Relaxed crystal structures

Na2Mn(SeO4)2·2H2O (P21/c), relaxed in r2SCAN+U:
{"group": "P2_1/c", "cell": {"a": 5.861, "b": 13.244, "c": 5.719, "beta": 106}, "sites": [["Na", "4e", 0.4267, 0.1234, 0.7658], ["Mn", "2a", 0, 0, 0], ["H", "4e", 0.0978, 0.2048, 0.0004], ["H", "4e", 0.3058, 0.154, 0.1915], ["Se", "4e", 0.2283, 0.6186, 0.067], ["O", "4e", 0.0316, 0.1729, 0.4969], ["O", "4e", 0.1883, 0.1411, 0.0346], ["O", "4e", 0.2413, 0.5392, 0.8462], ["O", "4e", 0.2773, 0.5539, 0.3248], ["O", "4e", 0.4458, 0.6995, 0.0855]]}

Na4MnO4 (Cmcm), relaxed in r2SCAN+U:
{"group": "Cmcm", "cell": {"a": 8.408, "b": 8.918, "c": 6.528}, "sites": [["Na", "8e", 0.1655, 0, 0], ["Na", "8g", 0.3423, 0.2125, 0.25], ["Mn", "4c", 0, 0.329, 0.25], ["O", "8f", 0, 0.1996, 0.0363], ["O", "8g", 0.1672, 0.4509, 0.25]]}

Na4MnO4 (P-421c), relaxed in r2SCAN+U:
{"group": "P-42_1c", "cell": {"a": 6.392, "c": 5.76}, "sites": [["Na", "8e", 0.4138, 0.203, 0.957], ["Mn", "2a", 0, 0, 0], ["O", "8e", 0.0671, 0.2094, 0.1934]]}

Na4MnO4 (Fmm2), relaxed in r2SCAN+U:
{"group": "Fmm2", "cell": {"a": 8.462, "b": 9.853, "c": 5.587}, "sites": [["Na", "16e", 0.1544, 0.1449, 0], ["Mn", "4a", 0, 0, 0.4946], ["O", "8c", 0, 0.1668, 0.3486], ["O", "8d", 0.166, 0, 0.6839]]}
